Relaxed surfaces of Ta3Si (P42/n)

Miller indices refer to the conventional cell with roughly a = 10.2 Å, c = 5.2 Å. A slab's termination, or an adsorbate's site, needn't be the most stable one. Unless it was free, the lattice is the bulk crystal's, which may come from another functional.

A (110) slab with Ta2 beyond the crystal's formula (Si32Ta98), relaxed in r2SCAN:
130
Lattice="5.1936 0 0 0 28.7599 0 0 0 31.1098" pbc="T T F"
Ta 3.78 3.124 8.257
Ta 1.175 3.334 9.251
Si 4.939 5.44 9.287
Ta 4.025 10.514 9.349
Ta 1.162 17.723 9.319
Ta 4.038 24.932 9.343
Ta 2.376 5.864 9.441
Si 0.227 12.659 9.375
Si 4.962 19.868 9.356
Ta 2.384 20.273 9.435
Si 0.252 27.07 9.376
Ta 2.805 13.061 9.451
Ta 2.825 27.489 9.467
Ta 5.102 0.87 9.7
Ta 0.068 7.99 9.804
Ta 5.091 15.219 9.764
Ta 0.106 22.427 9.768
Si 2.543 1.269 9.934
Si 2.66 8.401 9.924
Si 2.503 15.599 9.907
Si 2.693 22.808 9.91
Ta 1.441 10.653 10.585
Ta 3.744 17.851 10.556
Ta 1.458 25.056 10.577
Ta 3.745 3.487 10.789
Ta 3.774 6.423 11.749
Ta 1.426 13.623 11.722
Ta 3.765 20.827 11.706
Ta 1.427 28.025 11.744
Ta 1.073 4.93 11.848
Ta 4.114 12.113 11.815
Ta 1.075 19.32 11.789
Ta 4.119 26.517 11.826
Ta 1.165 16.603 12.039
Ta 1.188 2.215 12.102
Ta 4.025 9.397 12.07
Ta 4.031 23.803 12.051
Ta 3.837 0.745 12.189
Ta 1.359 7.915 12.199
Ta 3.828 15.113 12.165
Ta 1.366 22.32 12.169
Ta 1.465 10.897 13.322
Ta 3.72 18.092 13.292
Ta 1.473 25.295 13.318
Ta 3.714 3.714 13.405
Si 2.787 13.129 13.827
Si 2.404 20.331 13.806
Si 2.795 27.521 13.847
Si 2.397 5.948 13.86
Si 0.151 8.899 14.325
Ta 0.152 13.485 14.334
Si 5.044 16.088 14.287
Ta 5.039 20.69 14.311
Si 0.152 23.289 14.302
Si 5.053 1.699 14.351
Ta 5.031 6.306 14.377
Ta 0.162 27.863 14.365
Ta 2.479 15.578 14.641
Ta 2.716 22.769 14.649
Ta 2.484 1.195 14.7
Ta 2.718 8.383 14.674
Ta 3.973 10.99 14.827
Ta 1.216 18.189 14.785
Ta 3.975 25.374 14.831
Ta 1.215 3.803 14.879
Ta 3.979 17.766 16.231
Ta 3.978 3.38 16.325
Ta 1.221 10.58 16.283
Ta 1.219 24.956 16.279
Ta 2.476 13.187 16.435
Ta 2.71 20.375 16.409
Ta 2.715 5.992 16.469
Ta 2.478 27.561 16.46
Ta 0.163 15.264 16.733
Ta 5.031 22.466 16.745
Ta 0.155 0.88 16.798
Si 0.15 5.482 16.823
Ta 5.041 8.085 16.776
Si 5.043 12.671 16.785
Si 0.14 19.871 16.758
Si 5.042 27.041 16.808
Si 2.797 15.622 17.25
Si 2.789 1.239 17.304
Si 2.407 8.441 17.283
Si 2.399 22.809 17.263
Ta 1.479 17.856 17.705
Ta 1.473 3.477 17.818
Ta 3.728 10.672 17.788
Ta 3.721 25.035 17.792
Ta 1.366 6.457 18.945
Ta 3.835 13.655 18.911
Ta 1.356 20.825 18.921
Ta 3.827 28.009 18.94
Ta 1.169 12.173 19.04
Ta 4.006 19.355 19.008
Ta 4.029 4.967 19.071
Ta 1.163 26.526 19.059
Ta 4.119 2.249 19.321
Ta 1.08 9.457 19.295
Ta 4.12 16.639 19.262
Ta 1.075 23.813 19.284
Ta 1.429 0.743 19.404
Ta 3.768 7.947 19.388
Ta 1.419 15.147 19.36
Ta 3.766 22.304 19.366
Ta 1.448 18.083 20.321
Ta 3.752 10.916 20.524
Ta 3.736 25.274 20.532
Ta 1.45 3.719 20.554
Si 2.691 5.971 21.203
Si 2.534 13.169 21.186
Si 2.65 20.301 21.175
Si 2.501 27.521 21.199
Ta 0.103 6.351 21.345
Ta 5.126 13.58 21.306
Ta 5.088 27.903 21.341
Ta 0.092 20.7 21.41
Ta 2.368 22.841 21.643
Ta 2.81 1.297 21.675
Ta 2.388 8.508 21.659
Si 4.967 8.911 21.735
Ta 2.818 15.706 21.669
Si 4.942 23.26 21.734
Si 0.232 1.702 21.754
Ta 4.032 3.847 21.791
Ta 1.169 11.056 21.761
Si 0.255 16.13 21.823
Ta 1.156 25.398 21.766
Ta 4.019 18.236 21.859
Ta 1.414 18.446 22.852

A (110) slab with Si2 beyond the crystal's formula (Si34Ta96), relaxed in r2SCAN:
130
Lattice="5.1936 0 0 0 28.7599 0 0 0 31.7878" pbc="T T F"
Si 3.924 3.54 8.571
Ta 1.254 3.353 9.492
Si 5.028 5.462 9.704
Ta 4.041 10.516 9.688
Si 0.235 12.663 9.72
Ta 1.164 17.732 9.659
Si 4.962 19.88 9.694
Ta 4.023 24.963 9.679
Ta 2.445 5.85 9.754
Ta 2.813 13.065 9.792
Ta 2.384 20.287 9.77
Si 0.205 27.129 9.76
Ta 2.786 27.522 9.816
Ta 5.034 0.948 10.051
Ta 0.106 8.002 10.141
Ta 5.097 15.224 10.106
Ta 0.096 22.446 10.094
Si 2.509 15.606 10.245
Si 2.683 22.831 10.234
Si 2.696 8.397 10.269
Si 2.44 1.245 10.376
Ta 1.459 10.654 10.923
Ta 3.747 17.859 10.894
Ta 1.444 25.084 10.911
Ta 3.771 3.485 11.129
Ta 3.764 20.839 12.038
Ta 3.793 6.394 12.082
Ta 1.431 13.627 12.064
Ta 1.076 19.325 12.125
Ta 1.404 28.038 12.113
Ta 1.103 4.927 12.156
Ta 4.122 12.111 12.156
Ta 4.094 26.523 12.175
Ta 4.042 9.389 12.413
Ta 1.171 16.608 12.378
Ta 4.023 23.814 12.38
Ta 3.83 0.748 12.535
Ta 1.151 2.238 12.466
Ta 1.378 7.911 12.536
Ta 3.831 15.114 12.505
Ta 1.362 22.329 12.495
Ta 3.727 18.096 13.631
Ta 1.474 10.89 13.659
Ta 1.465 25.295 13.651
Ta 3.721 3.699 13.753
Si 2.408 20.333 14.137
Si 2.403 5.938 14.201
Si 2.786 13.124 14.168
Si 2.783 27.516 14.202
Si 5.047 16.089 14.628
Ta 5.044 20.697 14.639
Si 0.147 23.292 14.628
Si 5.041 1.69 14.709
Ta 5.036 6.305 14.715
Si 0.158 8.896 14.666
Ta 0.152 13.483 14.671
Ta 0.15 27.857 14.721
Ta 2.723 8.379 15.009
Ta 2.481 15.573 14.974
Ta 2.711 22.774 14.969
Ta 2.476 1.182 15.051
Ta 1.224 18.187 15.125
Ta 1.212 3.796 15.209
Ta 3.975 10.987 15.166
Ta 3.971 25.37 15.175
Ta 1.219 10.583 16.622
Ta 3.981 17.774 16.579
Ta 1.223 24.96 16.613
Ta 3.97 3.383 16.663
Ta 2.717 20.388 16.737
Ta 2.712 5.997 16.814
Ta 2.47 13.191 16.779
Ta 2.482 27.556 16.818
Ta 0.15 0.873 17.149
Ta 5.042 8.087 17.117
Si 5.036 12.674 17.122
Ta 0.157 15.265 17.072
Si 0.153 19.88 17.078
Ta 5.044 22.473 17.067
Si 0.147 5.481 17.16
Si 5.047 27.038 17.16
Si 2.407 8.446 17.62
Si 2.791 15.632 17.587
Si 2.411 22.814 17.586
Si 2.785 1.237 17.65
Ta 1.472 17.871 18.035
Ta 3.72 10.68 18.129
Ta 3.729 25.035 18.137
Ta 1.467 3.474 18.157
Ta 1.362 6.456 19.283
Ta 3.815 13.659 19.252
Ta 4.042 19.332 19.321
Ta 1.364 20.822 19.253
Ta 3.831 28.001 19.292
Ta 4.023 4.962 19.41
Ta 1.152 12.181 19.375
Ta 1.17 26.516 19.408
Ta 1.072 9.459 19.631
Ta 4.09 16.643 19.632
Ta 1.099 23.807 19.613
Ta 1.429 0.731 19.75
Ta 4.118 2.245 19.663
Ta 3.762 7.943 19.724
Ta 1.401 15.176 19.705
Ta 3.79 22.292 19.674
Ta 1.423 18.085 20.659
Ta 1.447 3.71 20.894
Ta 3.734 10.916 20.864
Ta 3.75 25.246 20.876
Si 2.754 20.325 21.412
Si 2.685 5.964 21.543
Si 2.498 13.173 21.519
Ta 5.088 13.568 21.646
Si 2.511 27.499 21.554
Ta 0.097 6.346 21.682
Ta 0.16 20.622 21.737
Ta 5.098 27.884 21.693
Ta 2.81 1.283 22.018
Ta 2.381 8.505 21.995
Ta 2.748 15.72 22.034
Ta 2.408 22.808 21.972
Si 4.989 23.201 22.028
Si 0.231 1.689 22.093
Ta 4.03 3.838 22.129
Si 4.959 8.907 22.068
Ta 1.153 11.054 22.1
Si 0.165 16.108 22.084
Ta 1.171 25.367 22.109
Ta 3.939 18.217 22.296
Si 1.27 18.029 23.217

A (110) slab with Ta8 beyond the crystal's formula (Si30Ta98), relaxed in r2SCAN:
128
Lattice="5.1936 0 0 0 28.7599 0 0 0 27.8514" pbc="T T F"
Ta 4.887 26.897 7.219
Ta 4.031 3.356 7.721
Ta 1.162 10.538 7.717
Ta 4.037 17.728 7.718
Ta 1.271 24.956 7.695
Si 0.228 5.494 7.765
Ta 2.804 5.889 7.835
Si 4.959 12.675 7.755
Ta 2.381 13.077 7.832
Si 0.237 19.879 7.77
Ta 2.816 20.271 7.842
Ta 2.346 27.547 7.783
Ta 5.076 22.436 8.139
Ta 0.07 0.767 8.156
Ta 5.088 8.044 8.163
Ta 0.102 15.229 8.155
Si 2.671 1.277 8.313
Si 2.501 8.418 8.309
Si 2.69 15.609 8.299
Si 2.49 22.783 8.328
Ta 1.437 3.483 8.961
Ta 3.743 10.665 8.963
Ta 1.455 17.856 8.955
Ta 3.784 25.045 8.99
Ta 1.423 6.442 10.113
Ta 3.763 13.631 10.107
Ta 1.43 20.822 10.117
Ta 3.775 27.992 10.084
Ta 4.108 4.934 10.199
Ta 1.074 12.125 10.191
Ta 4.118 19.31 10.2
Ta 1.054 26.518 10.166
Ta 4.032 2.224 10.446
Ta 1.163 9.413 10.443
Ta 4.029 16.601 10.437
Ta 1.166 23.8 10.453
Ta 1.371 0.738 10.562
Ta 3.826 7.929 10.566
Ta 1.364 15.118 10.556
Ta 3.841 22.296 10.557
Ta 1.467 3.708 11.693
Ta 3.722 10.896 11.701
Ta 1.472 18.09 11.694
Ta 3.73 25.271 11.701
Si 2.785 5.94 12.218
Si 2.404 13.128 12.211
Si 2.791 20.318 12.216
Si 2.411 27.504 12.196
Si 0.154 1.709 12.689
Ta 0.154 6.298 12.723
Si 5.042 8.896 12.697
Ta 5.036 13.491 12.714
Si 0.152 16.09 12.685
Ta 0.158 20.675 12.723
Si 5.047 23.272 12.695
Ta 5.045 27.872 12.703
Ta 2.718 1.189 13.024
Ta 2.477 8.382 13.041
Ta 2.717 15.572 13.027
Ta 2.482 22.762 13.03
Ta 3.972 3.797 13.204
Ta 1.216 10.989 13.204
Ta 3.974 18.176 13.203
Ta 1.224 25.369 13.196
Ta 1.222 3.393 14.647
Ta 1.22 17.773 14.649
Ta 3.978 24.961 14.647
Ta 3.97 10.581 14.656
Ta 2.476 6.001 14.827
Ta 2.712 13.188 14.821
Ta 2.477 20.378 14.824
Ta 2.717 27.568 14.811
Ta 5.039 0.892 15.128
Ta 0.148 8.078 15.148
Ta 5.036 15.274 15.128
Ta 0.158 22.458 15.137
Si 5.04 5.481 15.162
Si 0.146 12.678 15.156
Si 5.042 19.86 15.166
Si 0.152 27.054 15.154
Si 2.409 1.25 15.634
Si 2.403 15.632 15.636
Si 2.79 22.822 15.641
Si 2.783 8.445 15.656
Ta 3.726 3.481 16.158
Ta 1.464 10.679 16.151
Ta 3.722 17.86 16.158
Ta 1.471 25.054 16.151
Ta 3.823 6.452 17.29
Ta 1.352 13.654 17.294
Ta 3.83 20.832 17.295
Ta 1.367 28.021 17.285
Ta 1.161 4.966 17.406
Ta 4.028 12.15 17.399
Ta 1.165 19.349 17.415
Ta 4.031 26.536 17.408
Ta 3.771 0.748 17.738
Ta 1.085 2.256 17.652
Ta 4.14 9.432 17.685
Ta 3.764 15.128 17.734
Ta 1.076 16.639 17.651
Ta 1.43 22.319 17.744
Ta 4.12 23.825 17.66
Ta 1.418 7.958 17.768
Ta 3.756 3.707 18.891
Ta 1.41 10.904 18.862
Ta 3.738 18.094 18.896
Ta 1.45 25.285 18.889
Si 2.523 5.913 19.538
Si 2.704 13.167 19.523
Si 2.693 27.532 19.542
Si 2.504 20.341 19.553
Ta 5.124 6.423 19.696
Ta 0.118 13.514 19.713
Ta 5.092 20.72 19.696
Ta 0.105 27.906 19.689
Ta 2.389 1.301 20.017
Ta 2.377 15.679 20.01
Ta 2.812 22.873 20.02
Si 4.965 1.696 20.087
Ta 1.162 3.834 20.131
Ta 2.848 8.403 20.068
Si 4.957 16.071 20.081
Ta 1.157 18.222 20.134
Si 0.235 23.275 20.096
Ta 4.032 25.412 20.134
Ta 3.923 10.994 20.157
Ta 0.307 9.053 20.633

A (110) slab with Ta2 beyond the crystal's formula (Si16Ta50), relaxed in r2SCAN:
66
Lattice="5.1936 0 0 0 14.3799 0 0 0 30.7085" pbc="T T F"
Ta 3.782 3.123 8.029
Ta 1.177 3.333 9.024
Si 4.941 5.443 9.056
Ta 4.032 10.532 9.15
Ta 2.378 5.872 9.211
Si 0.246 12.678 9.166
Ta 2.82 13.095 9.256
Ta 5.103 0.864 9.477
Ta 0.072 7.996 9.585
Si 2.545 1.263 9.707
Si 2.664 8.413 9.701
Ta 1.452 10.668 10.375
Ta 3.747 3.486 10.558
Ta 3.776 6.429 11.517
Ta 1.425 13.64 11.53
Ta 1.075 4.937 11.613
Ta 4.116 12.126 11.62
Ta 1.189 2.217 11.873
Ta 4.028 9.408 11.851
Ta 3.836 0.74 11.964
Ta 1.362 7.927 11.978
Ta 1.469 10.914 13.114
Ta 3.712 3.718 13.171
Si 2.396 5.959 13.625
Si 2.792 13.14 13.634
Si 5.055 1.699 14.118
Ta 5.031 6.317 14.143
Si 0.153 8.909 14.107
Ta 0.158 13.479 14.152
Ta 2.485 1.2 14.48
Ta 2.719 8.388 14.46
Ta 1.211 3.814 14.633
Ta 3.974 10.994 14.627
Ta 3.982 3.376 16.075
Ta 1.22 10.576 16.081
Ta 2.709 5.99 16.229
Ta 2.475 13.182 16.248
Ta 0.163 0.873 16.566
Si 0.139 5.491 16.59
Ta 5.036 8.091 16.557
Si 5.04 12.661 16.601
Si 2.797 1.231 17.084
Si 2.402 8.43 17.075
Ta 1.482 3.472 17.537
Ta 3.724 10.656 17.594
Ta 1.357 6.45 18.744
Ta 3.832 13.643 18.73
Ta 4.005 4.973 18.836
Ta 1.165 12.162 18.858
Ta 4.118 2.253 19.095
Ta 1.078 9.444 19.088
Ta 1.417 0.761 19.191
Ta 3.769 7.93 19.179
Ta 1.447 3.704 20.151
Ta 3.741 10.902 20.333
Si 2.649 5.927 21.002
Si 2.53 13.157 21.008
Ta 5.121 13.573 21.124
Ta 0.09 6.326 21.232
Ta 2.816 1.318 21.497
Ta 2.374 8.475 21.452
Si 4.947 8.892 21.543
Ta 1.162 11.038 21.559
Si 0.252 1.747 21.653
Ta 4.017 3.857 21.684
Ta 1.412 4.067 22.68

A (110) slab with Si3Ta beyond the crystal's formula (Si16Ta40), relaxed in r2SCAN:
56
Lattice="5.1936 0 0 0 14.3799 0 0 0 26.6005" pbc="T T F"
Ta 1.415 3.774 7.827
Ta 3.779 10.964 7.827
Si 2.816 5.922 7.87
Si 2.378 13.112 7.87
Si 5.159 1.684 8.292
Si 0.034 8.874 8.292
Ta 0.19 6.247 8.572
Ta 5.003 13.437 8.572
Ta 2.531 1.159 8.781
Ta 2.662 8.349 8.781
Ta 3.925 3.769 9.102
Ta 1.269 10.959 9.102
Ta 1.173 3.378 10.495
Ta 4.021 10.568 10.495
Ta 2.437 6.02 10.565
Ta 2.756 13.21 10.565
Ta 5.058 0.871 10.856
Ta 0.135 8.061 10.856
Si 4.987 5.487 10.985
Si 0.206 12.677 10.985
Si 2.426 1.249 11.38
Si 2.768 8.439 11.38
Ta 3.69 3.485 11.987
Ta 1.503 10.675 11.987
Ta 3.81 6.479 13.117
Ta 1.384 13.669 13.117
Ta 1.109 4.951 13.216
Ta 4.085 12.141 13.216
Ta 1.109 2.239 13.385
Ta 4.085 9.429 13.385
Ta 3.81 0.711 13.483
Ta 1.384 7.901 13.483
Ta 3.69 3.705 14.614
Ta 1.503 10.895 14.614
Si 2.426 5.941 15.22
Si 2.768 13.131 15.22
Si 4.987 1.703 15.616
Si 0.206 8.893 15.616
Ta 5.058 6.319 15.745
Ta 0.135 13.509 15.745
Ta 2.437 1.17 16.035
Ta 2.756 8.36 16.035
Ta 1.173 3.812 16.105
Ta 4.021 11.002 16.105
Ta 3.925 3.421 17.498
Ta 1.269 10.611 17.498
Ta 2.531 6.031 17.82
Ta 2.662 13.221 17.82
Ta 0.19 0.943 18.028
Ta 5.003 8.133 18.028
Si 5.159 5.506 18.308
Si 0.034 12.696 18.308
Si 2.816 1.268 18.731
Si 2.378 8.458 18.731
Ta 1.415 3.416 18.774
Ta 3.779 10.606 18.774

A (110) slab with Ta6 beyond the crystal's formula (Si30Ta96), relaxed in r2SCAN:
126
Lattice="5.1936 0 0 0 28.7599 0 0 0 27.8514" pbc="T T F"
Ta 1.166 10.52 7.647
Ta 4.103 3.174 7.744
Si 0.249 5.374 7.719
Si 4.965 12.69 7.683
Ta 4.014 17.819 7.717
Ta 2.825 5.787 7.793
Ta 2.385 13.104 7.767
Si 0.195 19.992 7.81
Ta 2.779 20.407 7.88
Ta 0.96 25.29 7.865
Ta 2.653 27.329 7.951
Ta 5.109 7.964 8.08
Ta 0.087 15.271 8.112
Ta 0.147 0.487 8.234
Si 2.52 8.365 8.197
Si 2.675 15.663 8.246
Ta 5.025 22.569 8.192
Si 2.738 1.105 8.326
Si 2.413 22.966 8.32
Ta 1.491 3.363 8.943
Ta 3.746 10.644 8.856
Ta 1.434 17.925 8.939
Ta 3.767 25.063 9.126
Ta 1.439 6.39 10.038
Ta 3.764 13.652 10.028
Ta 1.08 12.13 10.108
Ta 4.13 4.869 10.152
Ta 4.092 19.368 10.22
Ta 1.403 20.893 10.165
Ta 3.802 28.002 10.246
Ta 1.177 9.395 10.328
Ta 1.09 26.527 10.311
Ta 4.02 16.644 10.396
Ta 4.066 2.167 10.451
Ta 3.836 7.888 10.469
Ta 1.36 15.147 10.506
Ta 1.387 0.691 10.616
Ta 3.804 22.342 10.61
Ta 1.155 23.834 10.562
Ta 3.727 10.902 11.59
Ta 1.478 3.67 11.684
Ta 1.464 18.116 11.681
Ta 3.718 25.275 11.819
Si 2.794 5.915 12.147
Si 2.412 13.139 12.129
Si 2.774 20.336 12.254
Si 2.424 27.504 12.334
Si 5.046 8.893 12.572
Ta 5.043 13.507 12.63
Si 0.146 16.106 12.643
Si 0.155 1.693 12.731
Ta 0.161 6.283 12.652
Ta 0.144 20.678 12.772
Si 5.032 23.269 12.783
Ta 5.061 27.863 12.839
Ta 2.478 8.37 12.916
Ta 2.713 15.584 12.977
Ta 2.722 1.197 13.097
Ta 1.224 10.989 13.091
Ta 2.467 22.761 13.117
Ta 3.977 3.794 13.193
Ta 3.969 18.184 13.205
Ta 1.219 25.358 13.321
Ta 3.975 10.592 14.531
Ta 1.224 17.766 14.646
Ta 1.216 3.396 14.659
Ta 2.727 13.189 14.734
Ta 2.472 5.993 14.754
Ta 3.97 24.961 14.76
Ta 2.481 20.366 14.875
Ta 2.716 27.58 14.936
Ta 0.132 8.087 15.012
Si 5.039 5.497 15.12
Si 0.162 12.681 15.069
Ta 5.05 15.272 15.08
Ta 5.033 0.907 15.199
Si 5.047 19.844 15.208
Ta 0.151 22.443 15.221
Si 0.148 27.057 15.279
Si 2.77 8.445 15.517
Si 2.42 15.614 15.597
Si 2.4 1.275 15.704
Si 2.782 22.811 15.723
Ta 1.475 10.675 16.033
Ta 3.716 3.52 16.167
Ta 3.73 17.833 16.17
Ta 1.467 25.048 16.262
Ta 3.807 6.499 17.236
Ta 1.39 13.608 17.242
Ta 4.038 12.116 17.29
Ta 3.833 20.803 17.345
Ta 1.128 5.023 17.4
Ta 1.358 28.062 17.382
Ta 4.104 9.423 17.54
Ta 1.174 19.306 17.455
Ta 4.017 26.555 17.524
Ta 1.392 7.948 17.605
Ta 1.102 16.582 17.631
Ta 1.064 2.321 17.699
Ta 3.79 15.057 17.687
Ta 4.114 23.82 17.743
Ta 3.754 0.8 17.814
Ta 1.429 22.298 17.823
Ta 1.426 10.887 18.726
Ta 3.702 3.827 18.908
Ta 3.759 18.025 18.913
Ta 1.447 25.305 18.995
Si 2.456 6.085 19.525
Si 2.78 12.984 19.532
Ta 5.047 6.703 19.617
Si 2.519 20.286 19.605
Ta 0.169 13.381 19.659
Ta 5.107 20.679 19.739
Si 2.673 27.585 19.654
Ta 0.085 27.986 19.772
Ta 2.541 8.621 19.9
Ta 4.233 10.66 19.986
Ta 2.415 15.543 19.972
Si 4.998 15.958 20.041
Ta 2.368 1.403 20.059
Si 4.945 1.816 20.132
Ta 1.09 4.016 20.107
Ta 1.18 18.131 20.135
Ta 2.809 22.846 20.084
Si 0.228 23.26 20.168
Ta 4.028 25.429 20.204

A (110) slab with Ta6 beyond the crystal's formula (Si30Ta96), relaxed in r2SCAN:
126
Lattice="10.3873 0 0 0 14.3799 0 0 0 27.8514" pbc="T T F"
Ta 4.054 3.307 7.731
Ta 9.222 3.347 7.715
Ta 1.168 10.543 7.684
Si 10.149 12.667 7.741
Si 0.227 5.494 7.763
Si 5.416 5.496 7.761
Ta 2.809 5.88 7.843
Ta 7.992 5.925 7.834
Ta 6.188 10.707 7.815
Ta 2.382 12.987 7.815
Ta 7.584 13.095 7.916
Ta 10.268 8.06 8.141
Ta 0.109 0.825 8.152
Ta 5.298 0.782 8.184
Ta 5.084 8.072 8.153
Si 7.661 8.497 8.248
Si 2.696 1.176 8.267
Si 7.894 1.237 8.321
Si 2.495 8.416 8.327
Ta 1.453 3.452 8.942
Ta 8.91 10.681 8.936
Ta 6.652 3.479 8.957
Ta 3.738 10.664 9.042
Ta 1.419 6.445 10.111
Ta 6.618 6.455 10.105
Ta 3.789 13.604 10.073
Ta 8.964 13.644 10.122
Ta 4.111 4.93 10.196
Ta 9.307 4.938 10.19
Ta 1.073 12.138 10.178
Ta 6.259 12.115 10.236
Ta 4.044 2.202 10.413
Ta 9.229 2.227 10.443
Ta 1.158 9.424 10.439
Ta 9.013 7.939 10.539
Ta 6.366 9.41 10.461
Ta 1.375 0.732 10.552
Ta 6.561 0.725 10.564
Ta 3.823 7.913 10.569
Ta 1.472 3.706 11.683
Ta 6.666 3.713 11.695
Ta 3.711 10.894 11.704
Ta 8.921 10.904 11.699
Si 2.781 5.938 12.214
Si 7.982 5.944 12.202
Si 2.416 13.14 12.194
Si 7.606 13.132 12.228
Si 0.156 1.71 12.685
Si 5.345 1.714 12.685
Ta 0.151 6.296 12.72
Ta 5.349 6.295 12.719
Si 5.035 8.894 12.694
Si 10.235 8.897 12.683
Ta 5.04 13.502 12.727
Ta 10.243 13.495 12.719
Ta 2.718 1.202 13.024
Ta 7.915 1.2 13.04
Ta 2.467 8.376 13.042
Ta 7.67 8.385 13.024
Ta 3.973 3.799 13.2
Ta 9.168 3.802 13.2
Ta 1.225 10.993 13.193
Ta 6.409 10.987 13.212
Ta 9.172 10.583 14.639
Ta 1.221 3.391 14.652
Ta 6.412 3.388 14.651
Ta 3.969 10.577 14.658
Ta 2.476 5.988 14.827
Ta 7.666 5.99 14.812
Ta 2.727 13.194 14.809
Ta 7.911 13.185 14.827
Ta 5.043 0.894 15.131
Ta 10.232 0.895 15.132
Ta 0.154 8.068 15.125
Ta 5.338 8.075 15.132
Si 5.038 5.48 15.166
Si 10.236 5.476 15.166
Si 0.158 12.676 15.157
Si 5.346 12.673 15.168
Si 7.599 1.246 15.649
Si 2.412 1.252 15.637
Si 7.975 8.438 15.623
Si 2.777 8.43 15.658
Ta 1.482 10.676 16.147
Ta 3.722 3.484 16.169
Ta 8.915 3.477 16.157
Ta 6.66 10.666 16.152
Ta 3.819 6.458 17.299
Ta 9.02 6.465 17.288
Ta 6.568 13.631 17.313
Ta 1.37 13.657 17.283
Ta 1.15 4.988 17.439
Ta 6.352 4.963 17.408
Ta 4.036 12.146 17.412
Ta 9.215 12.16 17.39
Ta 9.322 9.454 17.616
Ta 3.774 0.745 17.74
Ta 8.963 0.735 17.746
Ta 1.082 2.26 17.656
Ta 6.274 2.252 17.662
Ta 6.617 7.926 17.729
Ta 4.12 9.432 17.674
Ta 1.405 7.966 17.778
Ta 1.456 10.906 18.809
Ta 3.741 3.738 18.909
Ta 8.929 3.711 18.894
Ta 6.671 10.889 18.916
Si 7.687 5.953 19.531
Si 2.699 13.154 19.525
Si 2.498 6.014 19.584
Si 7.92 13.073 19.603
Ta 5.085 6.365 19.699
Ta 10.283 6.408 19.667
Ta 0.11 13.498 19.698
Ta 5.313 13.51 19.711
Ta 7.997 8.475 19.935
Ta 2.385 1.31 20.008
Ta 7.589 1.265 20.017
Ta 2.812 8.583 20.036
Ta 9.393 10.863 20.036
Si 4.967 1.696 20.088
Si 10.165 1.694 20.09
Ta 6.359 3.843 20.136
Ta 1.14 3.883 20.12
Si 5.432 8.903 20.11
Ta 4.026 11.027 20.167

A (110) slab with Si8 beyond the crystal's formula (Si34Ta78), relaxed in r2SCAN:
112
Lattice="10.3873 0 0 0 14.3799 0 0 0 26.6005" pbc="T T F"
Si 8.006 5.913 7.843
Ta 3.779 10.956 7.811
Ta 8.969 10.954 7.821
Ta 6.618 3.771 7.85
Si 2.804 5.847 7.927
Si 2.381 13.112 7.888
Si 7.567 13.106 7.868
Si 1.377 3.716 8.02
Si 10.319 1.67 8.234
Si 5.158 1.686 8.301
Si 0.016 8.838 8.294
Si 5.212 8.854 8.28
Ta 0.192 6.185 8.578
Ta 5.347 6.205 8.578
Ta 4.998 13.441 8.565
Ta 10.204 13.443 8.561
Ta 2.636 8.304 8.731
Ta 2.503 1.205 8.771
Ta 7.73 1.168 8.768
Ta 7.847 8.332 8.777
Ta 3.872 3.746 9.101
Ta 9.159 3.781 9.101
Ta 1.281 10.926 9.099
Ta 6.458 10.949 9.081
Ta 6.36 3.363 10.499
Ta 7.638 5.987 10.534
Ta 4.021 10.571 10.478
Ta 9.214 10.56 10.485
Ta 1.185 3.4 10.593
Ta 2.443 6.037 10.617
Ta 2.753 13.21 10.567
Ta 7.958 13.213 10.564
Ta 10.257 0.889 10.841
Ta 5.324 8.056 10.841
Ta 5.044 0.872 10.855
Ta 0.135 8.06 10.85
Si 4.99 5.469 10.996
Si 10.191 5.501 10.999
Si 0.203 12.683 10.975
Si 5.406 12.677 10.972
Si 2.428 1.249 11.377
Si 7.623 1.251 11.379
Si 7.957 8.424 11.372
Si 2.755 8.459 11.351
Ta 3.691 3.483 12.008
Ta 8.884 3.497 11.999
Ta 1.501 10.687 11.981
Ta 6.693 10.671 11.973
Ta 3.811 6.472 13.129
Ta 9.005 6.485 13.122
Ta 1.383 13.671 13.116
Ta 6.576 13.666 13.114
Ta 6.309 4.946 13.228
Ta 1.105 4.951 13.239
Ta 9.273 12.146 13.207
Ta 4.079 12.15 13.192
Ta 1.114 2.23 13.408
Ta 6.308 2.234 13.393
Ta 4.088 9.429 13.362
Ta 9.272 9.434 13.372
Ta 3.811 0.709 13.484
Ta 9.005 0.714 13.486
Ta 1.382 7.908 13.471
Ta 6.576 7.895 13.478
Ta 3.693 3.693 14.619
Ta 8.888 3.709 14.628
Ta 1.503 10.897 14.592
Ta 6.697 10.883 14.602
Si 2.438 5.921 15.25
Si 7.624 5.956 15.228
Si 2.765 13.13 15.223
Si 7.958 13.129 15.221
Si 4.99 1.697 15.625
Si 10.175 1.703 15.628
Si 0.204 8.911 15.604
Si 5.39 8.879 15.601
Ta 0.149 13.508 15.746
Ta 5.059 6.32 15.75
Ta 10.257 6.324 15.759
Ta 5.324 13.491 15.759
Ta 2.441 1.17 16.033
Ta 7.623 1.167 16.036
Ta 2.75 8.342 15.983
Ta 4.008 10.98 16.007
Ta 1.172 3.809 16.122
Ta 6.366 3.82 16.115
Ta 7.943 8.393 16.067
Ta 9.22 11.017 16.102
Ta 9.123 3.431 17.519
Ta 3.913 3.454 17.501
Ta 1.321 10.634 17.499
Ta 6.422 10.599 17.5
Ta 7.734 6.048 17.823
Ta 2.69 13.175 17.83
Ta 7.851 13.212 17.832
Ta 2.558 6.076 17.869
Ta 0.195 0.939 18.036
Ta 5.377 0.937 18.039
Ta 5.002 8.195 18.023
Ta 10.234 8.175 18.023
Si 5.178 5.542 18.306
Si 10.369 5.526 18.32
Si 0.035 12.694 18.3
Si 5.262 12.71 18.366
Si 3.817 10.663 18.581
Si 2.813 1.267 18.713
Si 8.014 1.274 18.733
Si 2.39 8.533 18.673
Ta 1.415 3.424 18.789
Ta 6.612 3.426 18.78
Si 7.575 8.467 18.758
Ta 8.963 10.609 18.75
